Relaxed structures from a DFT study of an adlayer of Me-amd on Al/Co-terminated CoAl(110)

They can include metastable forms and reference structures, such as a clean host or a free molecule. Learned potentials proposed many of the starting structures, and made any amorphous part.

A slab (Al32C12Co32H27N6), relaxed in rev-vdW-DF2 with the first 32 atoms held:
109
Lattice="9.8332 0 0 -3.2777 9.2708 0 0 0 25" pbc="T T F"
Al 0 0 6
Co 2.458 0 6
Al 4.917 0 6
Co 7.375 0 6
Co -0.819 2.318 6
Al 1.639 2.318 6
Co 4.097 2.318 6
Al 6.555 2.318 6
Al -1.639 4.635 6
Co 0.819 4.635 6
Al 3.278 4.635 6
Co 5.736 4.635 6
Co -2.458 6.953 6
Al 0 6.953 6
Co 2.458 6.953 6
Al 4.917 6.953 6
Co 0.819 1.159 8.007
Al 3.278 1.159 8.007
Co 5.736 1.159 8.007
Al 8.194 1.159 8.007
Al 0 3.477 8.007
Co 2.458 3.477 8.007
Al 4.917 3.477 8.007
Co 7.375 3.477 8.007
Co -0.819 5.794 8.007
Al 1.639 5.794 8.007
Co 4.097 5.794 8.007
Al 6.555 5.794 8.007
Al -1.639 8.112 8.007
Co 0.819 8.112 8.007
Al 3.278 8.112 8.007
Co 5.736 8.112 8.007
Co 2.461 0.015 10.02
Al 4.917 0 10.044
Co -0.804 2.313 9.968
Al 1.638 2.31 10.03
Co 4.106 2.298 9.996
Al 6.55 2.322 9.995
Al 3.273 4.633 9.988
Co 5.739 4.63 9.956
Al -1.62 4.65 10.014
Co 0.821 4.662 10.026
Co 7.375 6.946 9.997
Co 2.433 6.95 10.018
Al 4.916 6.96 10.026
Al -3.271 9.267 10.036
Co 4.098 9.268 9.988
Al 0.021 6.947 10.111
Co 2.483 3.493 11.902
Co 7.389 3.484 11.888
Co 4.057 5.761 11.902
Co 5.815 1.167 12.016
Al 8.198 1.178 11.952
Al 0.013 3.465 11.986
Al 4.901 3.486 12.04
Al 6.49 5.771 11.985
Al -1.616 8.07 11.961
Al 3.31 8.072 12.013
Co 0.802 1.113 12.092
Al 3.261 1.188 12.14
Co 5.778 8.149 12.107
Co 0.9 8.22 12.088
Co -0.877 5.754 12.163
Al 1.621 5.805 12.417
N 5.731 1.279 13.945
N 0.577 9.179 13.92
N 0.538 1.09 14.02
H 7.163 2.808 14.012
N 5.732 8.469 14.041
N -0.868 5.599 14.139
H 1.927 2.639 14.206
H -1.259 8.184 14.229
N 1.435 5.453 14.349
H 6.984 6.276 14.261
H 4.729 6.665 14.261
H 3.479 5.165 14.515
C 4.826 0.586 14.61
C 9.598 0.219 14.684
C 6.582 2.188 14.718
C 1.148 2.156 14.811
C 4.904 7.573 14.848
C -0.401 8.543 14.807
C 0.212 5.408 14.9
C 7.708 5.732 14.876
H 0.405 2.931 15.073
H 7.26 4.759 15.143
H 3.909 8.013 15.063
C 2.604 5.209 15.179
H 0.039 7.671 15.307
H 7.306 1.649 15.353
H 5.984 2.867 15.354
H -0.786 9.236 15.571
H 1.61 1.792 15.748
H 2.566 4.239 15.708
H -2.009 6.322 15.804
H 5.375 7.285 15.805
H 2.764 6.003 15.933
C 4.828 0.566 16.121
C 9.402 0.38 16.181
C 0.058 5.155 16.387
H 5.796 0.882 16.523
H 4.06 1.242 16.536
H -0.387 1.433 16.482
H 1.339 8.829 16.503
H 5.159 9.252 16.509
H -0.812 4.52 16.6
H -2.925 9.114 16.745
H 0.945 4.672 16.806
H -0.09 6.101 16.938

A slab (Al32C12Co32H27N6), relaxed in rev-vdW-DF2 with the first 32 atoms held:
109
Lattice="9.8332 0 0 -3.2777 9.2708 0 0 0 25" pbc="T T F"
Al 0 0 6
Co 2.458 0 6
Al 4.917 0 6
Co 7.375 0 6
Co -0.819 2.318 6
Al 1.639 2.318 6
Co 4.097 2.318 6
Al 6.555 2.318 6
Al -1.639 4.635 6
Co 0.819 4.635 6
Al 3.278 4.635 6
Co 5.736 4.635 6
Co -2.458 6.953 6
Al 0 6.953 6
Co 2.458 6.953 6
Al 4.917 6.953 6
Co 0.819 1.159 8.007
Al 3.278 1.159 8.007
Co 5.736 1.159 8.007
Al 8.194 1.159 8.007
Al 0 3.477 8.007
Co 2.458 3.477 8.007
Al 4.917 3.477 8.007
Co 7.375 3.477 8.007
Co -0.819 5.794 8.007
Al 1.639 5.794 8.007
Co 4.097 5.794 8.007
Al 6.555 5.794 8.007
Al -1.639 8.112 8.007
Co 0.819 8.112 8.007
Al 3.278 8.112 8.007
Co 5.736 8.112 8.007
Co 2.454 0.003 10.001
Co 7.404 0.001 10.022
Al 1.622 2.304 10.017
Co 4.095 2.322 9.955
Al 6.561 2.317 9.983
Co 9.015 2.291 10.03
Al -1.635 4.641 10.024
Co 0.804 4.642 9.97
Al 3.285 4.636 9.999
Co 5.721 4.65 9.979
Co 7.373 6.949 10.013
Al -0.007 6.958 10.04
Co 2.459 6.957 9.992
Al 4.917 6.957 10.049
Al 1.64 9.263 10.025
Al 9.815 0.007 10.128
Co 5.785 1.189 11.898
Co 7.356 3.446 11.894
Co 2.454 3.477 11.885
Al 3.349 1.167 11.976
Al -0.01 3.495 11.993
Al 4.935 3.462 12.035
Al 6.573 5.731 12.044
Al 1.641 5.775 11.956
Co 4.042 5.792 12.038
Al -1.665 8.154 11.992
Al 3.251 8.153 12.014
Co -0.808 5.84 12.097
Co 5.679 7.973 12.142
Co 0.78 8.068 12.108
Co 0.9 1.217 12.173
Al 8.225 1.142 12.411
H 2.666 4.198 14.008
N 4.087 5.739 13.968
N -0.6 5.904 14.026
N 5.846 7.269 14.021
N 0.786 7.777 14.041
N 0.877 1.508 14.15
H 2.972 1.75 14.237
H 7.792 4.401 14.227
H 5.044 0.323 14.264
N 8.398 1.492 14.341
H -2.198 8.334 14.316
H 6.362 1.858 14.48
C 3.297 4.761 14.719
C 4.964 6.465 14.66
C 0.189 6.764 14.686
C -1.232 4.852 14.819
C 1.608 8.68 14.845
C 2.13 1.53 14.905
C -0.222 1.574 14.907
C 6.857 7.841 14.909
H -0.516 4.045 15.053
H 2.609 8.248 15.05
C 7.218 1.733 15.16
H 3.94 4.03 15.245
H 2.333 0.553 15.384
H 2.618 5.229 15.454
H -2.499 7.077 15.54
H 6.424 8.606 15.569
H 2.147 2.305 15.691
H 7 0.895 15.849
H 7.293 2.659 15.758
H -1.659 5.222 15.77
H 1.141 8.956 15.807
C 5.003 6.368 16.171
C 0.408 6.583 16.177
C -0.102 1.723 16.414
H 0.381 5.523 16.456
H 5.79 5.668 16.505
H 1.376 6.986 16.495
H 4.053 6.006 16.575
H 5.216 7.341 16.631
H 0.225 2.737 16.699
H 0.642 1.024 16.823
H -0.373 7.097 16.766
H 8.778 1.529 16.914

A slab (Al32C12Co32H27N6), relaxed in rev-vdW-DF2 with the first 32 atoms held:
109
Lattice="9.8332 0 0 -3.2777 9.2708 0 0 0 25" pbc="T T F"
Al 0 0 6
Co 2.458 0 6
Al 4.917 0 6
Co 7.375 0 6
Co -0.819 2.318 6
Al 1.639 2.318 6
Co 4.097 2.318 6
Al 6.555 2.318 6
Al -1.639 4.635 6
Co 0.819 4.635 6
Al 3.278 4.635 6
Co 5.736 4.635 6
Co -2.458 6.953 6
Al 0 6.953 6
Co 2.458 6.953 6
Al 4.917 6.953 6
Co 0.819 1.159 8.007
Al 3.278 1.159 8.007
Co 5.736 1.159 8.007
Al 8.194 1.159 8.007
Al 0 3.477 8.007
Co 2.458 3.477 8.007
Al 4.917 3.477 8.007
Co 7.375 3.477 8.007
Co -0.819 5.794 8.007
Al 1.639 5.794 8.007
Co 4.097 5.794 8.007
Al 6.555 5.794 8.007
Al -1.639 8.112 8.007
Co 0.819 8.112 8.007
Al 3.278 8.112 8.007
Co 5.736 8.112 8.007
Co 7.377 0.005 10.013
Co -0.805 2.304 9.979
Al 1.632 2.317 9.998
Co 4.112 2.311 9.97
Al 6.551 2.313 10.024
Co 0.822 4.631 9.955
Al 3.295 4.65 10.017
Al 8.188 4.637 9.983
Co 5.735 4.662 10.03
Al -0.001 6.961 10.025
Co 2.463 6.95 10.001
Co 7.346 6.952 10.022
Co -0.82 9.267 9.991
Al 1.646 9.267 10.04
Al 6.555 9.267 10.049
Al 4.935 6.947 10.128
Co 2.462 3.477 11.885
Co 7.393 3.508 11.894
Co -0.869 5.764 11.899
Co 0.875 1.162 12.037
Al 3.276 1.178 11.956
Al 8.177 1.223 12.045
Al -0.019 3.492 12.035
Al 4.927 3.458 11.993
Al 1.567 5.787 11.976
Al -1.612 8.071 12.014
Al 3.304 8.07 11.992
Co 5.724 1.113 12.097
Co 0.858 8.156 12.108
Co 5.793 8.252 12.142
Co 4.015 5.737 12.173
Al 6.523 5.812 12.412
N 5.517 1.05 14.027
N 0.831 1.216 13.968
H 2.251 2.76 14.006
N 0.852 8.448 14.041
N 5.628 8.957 14.021
N 4.036 5.447 14.15
H 6.957 2.554 14.225
H 1.94 5.212 14.236
N 6.348 5.461 14.343
H -0.13 6.631 14.265
H 3.841 7.89 14.318
H -1.449 5.1 14.483
C 4.728 0.189 14.687
C -0.044 0.49 14.66
C 1.623 2.194 14.717
C 6.152 2.1 14.82
C 0.029 7.546 14.845
C 2.782 5.429 14.905
C 5.135 5.378 14.908
C 4.619 8.383 14.91
H -0.973 7.979 15.048
H 5.435 2.905 15.06
H 0.98 2.924 15.247
C 7.528 5.222 15.162
H 2.305 1.726 15.45
H 2.583 6.407 15.383
H 4.142 9.145 15.543
H 5.055 7.618 15.569
H 2.763 4.654 15.69
H 6.584 1.728 15.768
H 7.455 4.296 15.759
H 0.494 7.272 15.809
H -2.09 6.061 15.852
C 4.51 0.366 16.178
C -0.082 0.587 16.171
C 5.012 5.227 16.414
H 8.962 1.282 16.506
H 4.559 1.422 16.466
H 0.255 9.252 16.49
H 0.867 0.953 16.574
H 6.265 8.883 16.631
H 4.672 4.215 16.695
H 4.276 5.932 16.825
H 1.999 9.1 16.765
H 5.967 5.408 16.916

A slab (Al32C16Co32H36N8), relaxed in rev-vdW-DF2 with the first 32 atoms held:
124
Lattice="9.8332 0 0 -3.2777 9.2708 0 0 0 25" pbc="T T F"
Al 0 0 6
Co 2.458 0 6
Al 4.917 0 6
Co 7.375 0 6
Co -0.819 2.318 6
Al 1.639 2.318 6
Co 4.097 2.318 6
Al 6.555 2.318 6
Al -1.639 4.635 6
Co 0.819 4.635 6
Al 3.278 4.635 6
Co 5.736 4.635 6
Co -2.458 6.953 6
Al 0 6.953 6
Co 2.458 6.953 6
Al 4.917 6.953 6
Co 0.819 1.159 8.007
Al 3.278 1.159 8.007
Co 5.736 1.159 8.007
Al 8.194 1.159 8.007
Al 0 3.477 8.007
Co 2.458 3.477 8.007
Al 4.917 3.477 8.007
Co 7.375 3.477 8.007
Co -0.819 5.794 8.007
Al 1.639 5.794 8.007
Co 4.097 5.794 8.007
Al 6.555 5.794 8.007
Al -1.639 8.112 8.007
Co 0.819 8.112 8.007
Al 3.278 8.112 8.007
Co 5.736 8.112 8.007
Al 4.912 0.001 9.976
Co 7.387 0.018 10.014
Al 1.636 2.32 9.976
Co 4.109 2.338 10.018
Al 6.568 2.339 10.034
Co 8.998 2.299 10.017
Al 3.261 4.616 10.034
Co 5.722 4.617 10.014
Al 8.19 4.636 9.976
Co 0.831 4.654 10.014
Co 2.443 6.934 10.017
Co -2.446 6.973 10.017
Al 0.012 6.974 10.034
Al 4.913 6.956 9.976
Co -0.833 9.253 10.015
Al 6.539 9.251 10.034
Co 0.742 1.2 11.896
Co 5.671 1.216 11.896
Co 4.019 5.835 11.896
Co -0.885 5.851 11.896
Al 3.23 1.194 11.965
Co 2.34 3.438 11.989
Al -0.051 3.508 11.964
Co 7.371 3.598 11.99
Al 6.507 5.829 11.965
Al 3.227 8.143 11.964
Co 5.618 8.073 11.989
Co 0.815 8.233 11.991
Al 8.14 1.153 12.279
Al 4.902 3.527 12.279
Al 1.584 5.789 12.279
Al -1.654 8.162 12.278
H 1.01 0.947 13.564
H 5.992 1.043 13.569
H 4.287 5.584 13.565
H -0.562 5.679 13.566
N 2.552 2.475 13.772
N 8.344 3.717 13.775
N 5.829 7.112 13.773
N 1.789 8.351 13.776
C 5.266 0.441 14.224
C 1.333 1.835 14.217
C -1.29 5.08 14.22
C 4.61 6.471 14.218
H 4.315 0.962 14.323
N 8.156 1.511 14.322
H 0.526 2.558 14.315
N 4.567 3.391 14.322
H 7.591 5.6 14.317
N 1.599 6.145 14.322
H 3.803 7.196 14.315
N -1.989 8.026 14.322
C 3.454 2.802 14.722
C 8.338 2.756 14.724
C 1.782 7.389 14.725
C 6.732 7.438 14.723
H 1.454 4.157 14.809
H 6.393 4.188 14.815
H -0.162 8.823 14.812
H 4.738 8.794 14.812
H 5.809 0.519 15.178
H 1.439 1.297 15.171
H -0.748 5.16 15.174
H 4.716 5.935 15.173
C 8.255 0.465 15.308
C 5.585 3.648 15.309
C 1.695 5.096 15.307
C -0.969 8.282 15.308
H 9.268 0.386 15.742
H 5.998 2.72 15.743
H 2.707 5.015 15.742
H -0.556 7.354 15.742
H 0.989 5.226 16.15
H 7.55 0.595 16.152
C 3.226 2.473 16.184
C 8.569 3.074 16.188
H 5.225 4.269 16.152
C 6.504 7.108 16.185
C 2.016 7.711 16.188
H -1.328 8.903 16.152
H 3.53 1.438 16.416
H -0.189 3.076 16.434
H 6.804 6.072 16.415
H 3.092 7.761 16.422
H 2.173 2.578 16.473
H 8.163 4.051 16.473
H 5.451 7.217 16.474
H 1.571 8.671 16.478
H 8.096 2.322 16.83
H 3.812 3.133 16.833
H 1.582 6.939 16.833
H -2.74 7.765 16.833

A slab (Al32C16Co32H36N8), relaxed in rev-vdW-DF2 with the first 32 atoms held:
124
Lattice="9.8332 0 0 -3.2777 9.2708 0 0 0 25" pbc="T T F"
Al 0 0 6
Co 2.458 0 6
Al 4.917 0 6
Co 7.375 0 6
Co -0.819 2.318 6
Al 1.639 2.318 6
Co 4.097 2.318 6
Al 6.555 2.318 6
Al -1.639 4.635 6
Co 0.819 4.635 6
Al 3.278 4.635 6
Co 5.736 4.635 6
Co -2.458 6.953 6
Al 0 6.953 6
Co 2.458 6.953 6
Al 4.917 6.953 6
Co 0.819 1.159 8.007
Al 3.278 1.159 8.007
Co 5.736 1.159 8.007
Al 8.194 1.159 8.007
Al 0 3.477 8.007
Co 2.458 3.477 8.007
Al 4.917 3.477 8.007
Co 7.375 3.477 8.007
Co -0.819 5.794 8.007
Al 1.639 5.794 8.007
Co 4.097 5.794 8.007
Al 6.555 5.794 8.007
Al -1.639 8.112 8.007
Co 0.819 8.112 8.007
Al 3.278 8.112 8.007
Co 5.736 8.112 8.007
Al 4.905 0 10.03
Al 9.821 0 10.03
Co -0.811 2.318 9.984
Al 1.626 2.311 10.003
Co 4.106 2.318 9.983
Al 6.542 2.311 10.003
Al -1.621 4.647 9.991
Al 3.296 4.648 9.991
Co 0.851 4.657 10.018
Co 5.767 4.657 10.017
Co 2.436 6.94 10.019
Co 7.353 6.94 10.019
Co -0.84 9.266 9.984
Co 4.077 9.266 9.985
Al 0.001 6.945 10.076
Al 4.918 6.945 10.077
Al 3.201 1.198 11.928
Al 8.118 1.198 11.928
Co 2.471 3.51 11.899
Co 7.386 3.509 11.899
Al 0.081 3.475 11.968
Al 4.997 3.475 11.966
Co -0.91 5.72 12.005
Co 4.008 5.721 12.007
Al -1.662 8.075 11.963
Al 3.255 8.075 11.965
Co 0.761 1.122 12.106
Co 5.677 1.122 12.106
Co 0.795 8.217 12.075
Co 5.712 8.217 12.078
Al 1.584 5.902 12.335
Al 6.5 5.901 12.342
H 2.399 3.713 13.563
H 7.321 3.703 13.568
N -0.598 4.688 13.792
N 4.313 4.7 13.796
N 0.544 8.638 13.983
N 5.468 8.636 13.987
N 0.539 0.993 14.052
N 5.455 0.989 14.053
H -0.882 7.151 14.096
H 4.04 7.15 14.106
C 3.347 3.705 14.204
C 8.268 3.697 14.208
H 3.801 2.711 14.289
H 8.72 2.702 14.294
N 1.316 5.776 14.386
N 6.236 5.771 14.393
H 2.45 1.581 14.557
H 7.365 1.576 14.563
C 4.529 0.26 14.679
C 9.451 0.261 14.681
C 0.302 5.022 14.748
C -0.504 7.968 14.717
C 4.424 7.964 14.727
H 1.215 2.813 14.845
H 6.13 2.81 14.847
C 5.215 5.024 14.752
C 1.43 1.743 14.908
C 6.344 1.739 14.911
H -1.336 8.654 14.926
H 3.596 8.653 14.945
H 2.871 3.942 15.17
H 7.796 3.939 15.175
H 2.253 7.435 15.162
H 7.144 7.436 15.201
C 2.08 6.399 15.444
C 7.009 6.384 15.45
H -1.833 5.933 15.554
H 3.053 5.92 15.599
H -0.172 7.536 15.677
H 4.763 7.529 15.683
H 1.404 1.448 15.967
H 6.314 1.445 15.97
C 4.282 0.452 16.17
C 9.206 0.455 16.172
C 0.166 4.563 16.193
C 5.073 4.562 16.196
H -0.467 3.68 16.301
H 4.42 3.692 16.302
H 6.514 6.346 16.43
H 1.552 6.411 16.408
H 3.289 0.105 16.465
H 8.213 0.11 16.468
H 4.351 1.511 16.452
H 9.277 1.514 16.453
H 1.152 4.32 16.614
H 6.054 4.293 16.613
H -0.266 5.36 16.823
H 4.662 5.366 16.83
H -3.17 9.172 16.784
H 1.74 9.171 16.782

A slab (Al32C20Co32H45N10), relaxed in rev-vdW-DF2 with the first 32 atoms held:
139
Lattice="9.8332 0 0 -3.2777 9.2708 0 0 0 25" pbc="T T F"
Al 0 0 6
Co 2.458 0 6
Al 4.917 0 6
Co 7.375 0 6
Co -0.819 2.318 6
Al 1.639 2.318 6
Co 4.097 2.318 6
Al 6.555 2.318 6
Al -1.639 4.635 6
Co 0.819 4.635 6
Al 3.278 4.635 6
Co 5.736 4.635 6
Co -2.458 6.953 6
Al 0 6.953 6
Co 2.458 6.953 6
Al 4.917 6.953 6
Co 0.819 1.159 8.007
Al 3.278 1.159 8.007
Co 5.736 1.159 8.007
Al 8.194 1.159 8.007
Al 0 3.477 8.007
Co 2.458 3.477 8.007
Al 4.917 3.477 8.007
Co 7.375 3.477 8.007
Co -0.819 5.794 8.007
Al 1.639 5.794 8.007
Co 4.097 5.794 8.007
Al 6.555 5.794 8.007
Al -1.639 8.112 8.007
Co 0.819 8.112 8.007
Al 3.278 8.112 8.007
Co 5.736 8.112 8.007
Co 2.457 6.948 9.947
Al 0.013 0.002 9.985
Al 4.91 0.012 9.998
Co 7.368 0.006 9.959
Al 1.664 2.322 10.038
Co 9.001 2.337 9.983
Co 0.811 4.629 9.992
Al 3.283 4.621 10.002
Co 5.73 4.612 10.026
Al 4.924 6.943 9.972
Co -2.432 6.96 10.015
Al -0.022 6.954 10.025
Co 2.46 0.009 10.077
Co 4.103 2.303 10.08
Al 6.549 2.315 10.051
Al -1.638 4.638 10.061
Co 0.803 1.157 11.903
Al 1.609 5.846 11.938
Co 4.11 5.791 11.913
Co 5.714 8.112 11.862
Co 0.827 8.15 11.888
Co 5.764 1.074 12.031
Al 8.219 1.127 12.008
Co 7.399 3.416 12.049
Al 0.022 3.451 12.041
Co 2.506 3.566 12.037
Al 6.568 5.815 11.966
Al 3.299 8.075 11.952
Co -0.785 5.786 12.128
Al 4.973 3.435 12.191
Al -1.642 8.101 12.26
Al 3.267 1.212 12.457
H 3.783 5.722 13.753
N 6.147 1.065 13.948
N 6.177 3.389 13.861
N 2.802 3.829 13.938
N -0.806 5.926 14.085
N -2.008 7.9 14.148
H 5.77 5.439 14.16
H 2.04 5.807 14.228
H 0.587 0.609 14.339
H 0.486 4.256 14.259
N 3.115 1.59 14.392
C 2.963 5.203 14.361
H 2.276 8.376 14.417
H 4.033 8.628 14.435
C 6.391 2.205 14.557
C 6.108 4.566 14.743
H 5.932 8.643 14.731
C 3.063 9.091 14.697
C 2.933 2.839 14.838
C -1.414 6.886 14.802
C -2.835 8.898 14.833
C -0.195 4.852 14.879
H 0.245 8.873 14.895
H 7.074 4.827 15.181
H -0.95 4.148 15.272
C 3.36 0.561 15.401
H 3.279 5.399 15.405
H 5.371 4.42 15.548
H 0.394 5.24 15.727
H 3.039 9.2 15.787
H -2.63 9.026 15.904
H 4.259 0.784 15.996
C 6.909 2.223 15.976
H 2.524 0.451 16.105
H 7.807 1.593 16.082
H 5.578 6.773 16.117
C 2.824 3.091 16.319
H 7.178 3.224 16.316
C -1.354 6.837 16.303
H 2.565 4.126 16.566
H -0.296 6.9 16.621
H 6.157 1.832 16.683
H 2.029 2.438 16.729
H -1.736 5.879 16.691
H 3.756 2.827 16.847
H -1.909 7.646 16.79
N 3.674 6.773 16.932
C 5.086 6.9 17.093
H -0.239 3.824 17.369
H 5.442 7.89 17.488
H 5.526 6.153 17.793
N 0.007 1.817 17.872
N 1.62 6.503 17.891
C 2.902 6.821 18.028
C -0.313 3.173 18.25
N -2.765 8.945 18.475
H 8.49 3.286 18.656
C 0.13 0.909 18.836
H -0.205 6.111 18.816
H 0.372 3.596 19.012
C 0.784 6.52 19.067
H -2.384 6.984 19.065
H 4.179 8.098 19.214
C 3.518 7.231 19.357
H 0.614 7.545 19.458
C -2.579 7.967 19.518
H 4.146 6.419 19.76
H 1.182 5.919 19.909
H 2.768 7.485 20.114
H 6.393 7.85 20.206
H -1.702 8.203 20.157
C -0.131 1.22 20.303
H -0.485 2.242 20.471
H 8.949 0.529 20.712
H 0.783 1.071 20.898
